Relaxed structures: P63/mcm Hf5Si3(10-10) on C2/m Pt3Si(10-1)

1 cell of Hf5Si3(10-10) on 1 of Pt3Si(10-1), with [0001] along [101]; the film is strained by +2.9% and +0.0% in the plane and −0.5% along its normal. The learned potential PET-MAD placed the film on the substrate, for up to three pairs of terminations. DFT then relaxed up to 6 Å on each side of the interface, with the rest of the substrate held and the rest of the film rigid, and the same atoms of each slab alone.

The interface (20 Hf, 30 Pt and 22 Si atoms), relaxed in r2SCAN+rVV10:
72
Lattice="5.6169 0 0 0 7.8436 0 0 0 40.32" pbc="T T F"
Si 1.354 0.005 7.341
Pt 4.104 3.924 7.698
Pt 2.572 1.789 8.215
Pt 2.57 6.06 8.211
Pt 5.363 1.477 8.256
Pt 5.363 6.37 8.256
Pt 0.974 3.924 9.073
Si 3.782 0 9.281
Si 4.286 3.925 9.903
Pt 1.406 0.005 10.17
Pt 2.628 2.501 10.935
Pt 2.629 5.349 10.933
Pt 5.458 2.131 10.979
Pt 5.459 5.72 10.978
Pt 3.834 0.003 11.657
Si 1.048 3.926 12.065
Si 1.452 0 12.502
Pt 4.253 3.922 12.849
Pt 5.483 1.44 13.628
Pt 2.674 1.778 13.628
Pt 2.674 6.065 13.628
Pt 5.483 6.404 13.628
Pt 1.095 3.922 14.408
Si 3.877 0.001 14.694
Si 4.359 3.94 15.2
Pt 1.484 0 15.542
Pt 5.553 2.147 16.297
Pt 2.723 2.513 16.287
Pt 2.74 5.322 16.329
Pt 5.574 5.7 16.372
Pt 3.925 7.817 17.012
Si 1.179 3.899 17.546
Si 1.604 7.671 17.886
Pt 4.441 3.855 18.23
Pt 5.408 1.392 18.912
Pt 2.607 1.802 18.915
Pt 2.873 5.879 19.075
Pt 0.017 6.426 19.116
Pt 1.038 3.89 19.989
Si 3.815 7.828 19.999
Hf 3.956 2.814 21.09
Hf 1.098 0.858 21.204
Hf 5.244 5.742 21.727
Hf 2.406 5.762 21.709
Si 3.87 0.289 22.314
Si 1.069 3.368 22.289
Si 3.822 4.197 23.57
Si 1.011 7.289 23.601
Hf 2.448 1.823 24.004
Hf 5.263 1.847 24.009
Hf 1.033 4.795 24.589
Hf 3.843 6.696 24.614
Si 3.855 0.98 26.261
Si 1.044 2.683 26.26
Hf 3.853 3.769 26.26
Hf 1.045 7.738 26.262
Hf 1.046 4.765 27.966
Hf 3.853 6.743 27.968
Hf 2.449 1.831 28.511
Hf 5.258 1.833 28.513
Si 3.854 4.209 28.905
Si 1.045 7.296 28.904
Si 3.858 0.297 30.365
Si 1.048 3.366 30.367
Hf 2.449 5.755 30.744
Hf 5.258 5.754 30.745
Hf 1.046 0.855 31.353
Hf 3.853 2.808 31.353
Hf 1.042 3.932 32.923
Hf 3.854 7.578 32.92
Si 3.851 4.871 32.997
Si 1.049 6.638 32.994

The strained slab of P63/mcm Hf5Si3(10-10) alone (20 Hf and 12 Si atoms), relaxed in r2SCAN+rVV10:
32
Lattice="5.6169 0 0 0 7.8436 0 0 0 25.6" pbc="T T F"
Hf 1.023 0.705 7.004
Hf 3.83 2.929 7.004
Si 3.831 0.291 7.493
Si 1.022 3.343 7.491
Hf 2.426 5.74 7.464
Hf 5.234 5.739 7.463
Si 3.83 4.232 9.307
Si 1.022 7.246 9.308
Hf 2.426 1.817 9.571
Hf 5.234 1.817 9.57
Hf 1.021 4.706 10.145
Hf 3.83 6.771 10.146
Si 3.832 0.966 11.882
Si 1.021 2.669 11.88
Hf 3.83 3.754 11.88
Hf 1.022 7.724 11.882
Hf 1.022 4.75 13.586
Hf 3.829 6.728 13.588
Hf 2.426 1.817 14.132
Hf 5.235 1.819 14.134
Si 3.831 4.195 14.526
Si 1.022 7.282 14.524
Si 3.834 0.283 15.986
Si 1.025 3.352 15.988
Hf 2.426 5.741 16.364
Hf 5.235 5.74 16.366
Hf 1.023 0.841 16.973
Hf 3.83 2.793 16.973
Hf 1.018 3.918 18.544
Hf 3.83 7.564 18.54
Si 3.827 4.857 18.617
Si 1.026 6.624 18.614

The interface (20 Hf, 30 Pt and 22 Si atoms), relaxed in r2SCAN+rVV10:
72
Lattice="5.6169 0 0 0 7.8436 0 0 0 40.32" pbc="T T F"
Si 1.354 0.005 7.378
Pt 4.104 3.924 7.736
Pt 2.57 6.06 8.249
Pt 5.363 1.477 8.294
Pt 2.572 1.789 8.252
Pt 5.363 6.37 8.293
Pt 0.974 3.924 9.111
Si 3.782 0 9.318
Si 4.286 3.925 9.94
Pt 1.406 0.005 10.208
Pt 5.458 2.131 11.017
Pt 2.628 2.501 10.973
Pt 2.629 5.349 10.971
Pt 5.459 5.72 11.016
Pt 3.834 0.003 11.695
Si 1.048 3.926 12.103
Si 1.452 0 12.539
Pt 4.253 3.922 12.887
Pt 5.483 1.44 13.666
Pt 2.674 1.778 13.666
Pt 2.674 6.065 13.666
Pt 5.483 6.404 13.666
Pt 1.095 3.922 14.445
Si 3.896 0 14.754
Si 4.303 4.103 15.271
Pt 1.508 7.823 15.509
Pt 5.52 2.217 16.248
Pt 2.732 2.538 16.213
Pt 5.599 5.67 16.552
Pt 2.71 5.219 16.955
Pt 3.922 7.826 17.074
Si 1.645 7.404 17.795
Si 1.258 3.529 17.852
Pt 4.624 3.931 18.51
Pt 0.096 1.182 18.685
Pt 2.79 1.77 18.872
Pt 0.163 6.377 19.514
Pt 3.043 6.425 19.571
Si 4.391 1.88 20.539
Pt 0.962 3.156 20.476
Hf 1.627 0.526 21.158
Hf 4.282 4.502 21.265
Si 1.559 5.451 21.252
Si 4.468 7.323 21.353
Hf 4.492 1.473 23.104
Hf 1.67 3.489 23.07
Hf 0.216 6.403 23.536
Hf 3.014 6.382 23.514
Si 1.658 0.939 23.93
Si 4.454 4.023 23.96
Si 4.435 0.066 25.444
Si 1.626 4.879 25.442
Hf 0.232 2.474 25.825
Hf 3.041 2.471 25.83
Hf 4.439 5.409 26.367
Hf 1.631 7.388 26.365
Hf 4.439 0.539 28.074
Si 1.633 1.624 28.074
Si 4.438 3.327 28.072
Hf 1.631 4.413 28.072
Hf 4.435 5.383 29.785
Hf 1.629 7.414 29.786
Hf 0.226 2.476 30.378
Hf 3.034 2.478 30.38
Si 4.438 0.057 30.654
Si 1.63 4.896 30.654
Si 1.637 0.96 32.377
Si 4.442 3.995 32.381
Hf 0.228 6.4 32.529
Hf 3.035 6.397 32.531
Hf 4.442 1.353 32.971
Hf 1.627 3.604 32.972

The strained slab of P63/mcm Hf5Si3(10-10) alone (20 Hf and 12 Si atoms), relaxed in r2SCAN+rVV10:
32
Lattice="5.6169 0 0 0 7.8436 0 0 0 25.6" pbc="T T F"
Si 1.587 5.544 6.956
Si 4.397 7.231 6.955
Hf 1.588 0.415 7.056
Hf 4.396 4.517 7.056
Hf 4.397 1.479 8.612
Hf 1.589 3.452 8.611
Hf 0.184 6.388 9.213
Hf 2.992 6.387 9.213
Si 1.588 0.939 9.612
Si 4.397 3.992 9.613
Si 4.396 0.083 11.066
Si 1.587 4.848 11.065
Hf 0.184 2.465 11.469
Hf 2.992 2.466 11.468
Hf 4.396 5.398 12.014
Hf 1.588 7.377 12.012
Hf 4.396 0.528 13.72
Si 1.59 1.614 13.72
Si 4.395 3.316 13.719
Hf 1.588 4.402 13.719
Hf 4.392 5.372 15.432
Hf 1.586 7.403 15.433
Hf 0.183 2.466 16.024
Hf 2.992 2.467 16.027
Si 4.395 0.046 16.301
Si 1.588 4.885 16.3
Si 1.594 0.949 18.023
Si 4.399 3.984 18.028
Hf 0.186 6.389 18.175
Hf 2.992 6.386 18.177
Hf 4.4 1.342 18.618
Hf 1.584 3.593 18.618

The interface (20 Hf, 30 Pt and 22 Si atoms), relaxed in r2SCAN+rVV10:
72
Lattice="5.6169 0 0 0 7.8436 0 0 0 40.32" pbc="T T F"
Si 1.354 0.005 7.296
Pt 4.104 3.924 7.654
Pt 5.363 1.477 8.212
Pt 2.572 1.789 8.171
Pt 2.57 6.06 8.167
Pt 5.363 6.37 8.212
Pt 0.974 3.924 9.029
Si 3.782 0 9.236
Si 4.286 3.925 9.858
Pt 1.406 0.005 10.126
Pt 5.458 2.131 10.935
Pt 2.628 2.501 10.891
Pt 2.629 5.349 10.889
Pt 5.459 5.72 10.934
Pt 3.834 0.003 11.613
Si 1.048 3.926 12.021
Si 1.452 0 12.457
Pt 4.253 3.922 12.805
Pt 5.483 1.44 13.584
Pt 2.674 1.778 13.584
Pt 2.674 6.065 13.584
Pt 5.483 6.404 13.584
Pt 1.095 3.922 14.364
Si 3.906 7.839 14.691
Si 4.39 3.938 15.155
Pt 1.539 0.012 15.434
Pt 2.754 2.513 16.169
Pt 5.546 2.085 16.268
Pt 2.73 5.324 16.363
Pt 5.579 5.782 16.373
Pt 3.887 7.84 17.072
Si 1.136 3.812 17.365
Si 1.627 7.121 17.738
Pt 4.419 4 18.099
Pt 0.354 0.997 18.788
Pt 2.959 1.953 18.816
Pt 5.545 6.164 19.513
Si 3.904 0.08 19.721
Pt 0.975 3.54 19.731
Pt 2.737 5.796 19.655
Si 4.306 4.25 20.848
Si 1.297 7.355 21.077
Hf 5.367 1.808 21.478
Hf 2.577 1.926 21.453
Hf 1.23 4.848 22.044
Hf 4.032 6.719 22.137
Hf 4.026 3.853 23.609
Si 3.965 1.04 23.716
Si 1.19 2.755 23.691
Hf 1.181 7.786 23.676
Hf 1.188 4.839 25.404
Hf 3.991 6.808 25.422
Hf 2.586 1.901 25.949
Hf 5.396 1.903 25.936
Si 3.993 4.285 26.327
Si 1.181 7.357 26.326
Si 3.993 0.364 27.8
Si 1.183 3.435 27.803
Hf 2.587 5.821 28.189
Hf 5.396 5.821 28.189
Hf 1.184 0.918 28.733
Hf 3.99 2.882 28.731
Hf 1.182 3.878 30.416
Si 3.992 4.926 30.449
Si 1.18 6.715 30.448
Hf 3.991 7.767 30.415
Hf 1.175 0.897 32.224
Hf 3.985 2.897 32.222
Hf 2.583 5.818 32.66
Hf 5.391 5.824 32.666
Si 3.985 0.333 33.075
Si 1.18 3.462 33.072

The strained slab of P63/mcm Hf5Si3(10-10) alone (20 Hf and 12 Si atoms), relaxed in r2SCAN+rVV10:
32
Lattice="5.6169 0 0 0 7.8436 0 0 0 25.6" pbc="T T F"
Si 3.974 4.228 6.778
Si 1.166 7.363 6.779
Hf 2.57 1.874 7.184
Hf 5.378 1.874 7.184
Hf 1.165 4.821 7.679
Hf 3.973 6.771 7.679
Si 3.974 0.985 9.402
Si 1.165 2.763 9.402
Hf 3.974 3.808 9.438
Hf 1.164 7.784 9.438
Hf 1.167 4.807 11.133
Hf 3.974 6.784 11.132
Hf 2.57 1.874 11.653
Hf 5.378 1.874 11.653
Si 3.976 4.259 12.065
Si 1.163 7.331 12.064
Si 3.975 0.338 13.539
Si 1.165 3.409 13.541
Hf 2.57 5.795 13.928
Hf 5.379 5.795 13.927
Hf 1.167 0.892 14.471
Hf 3.973 2.857 14.469
Hf 1.164 3.852 16.154
Si 3.975 4.9 16.187
Si 1.162 6.69 16.186
Hf 3.973 7.741 16.154
Hf 1.158 0.871 17.963
Hf 3.967 2.872 17.96
Hf 2.565 5.792 18.398
Hf 5.374 5.799 18.404
Si 3.968 0.307 18.813
Si 1.163 3.436 18.81
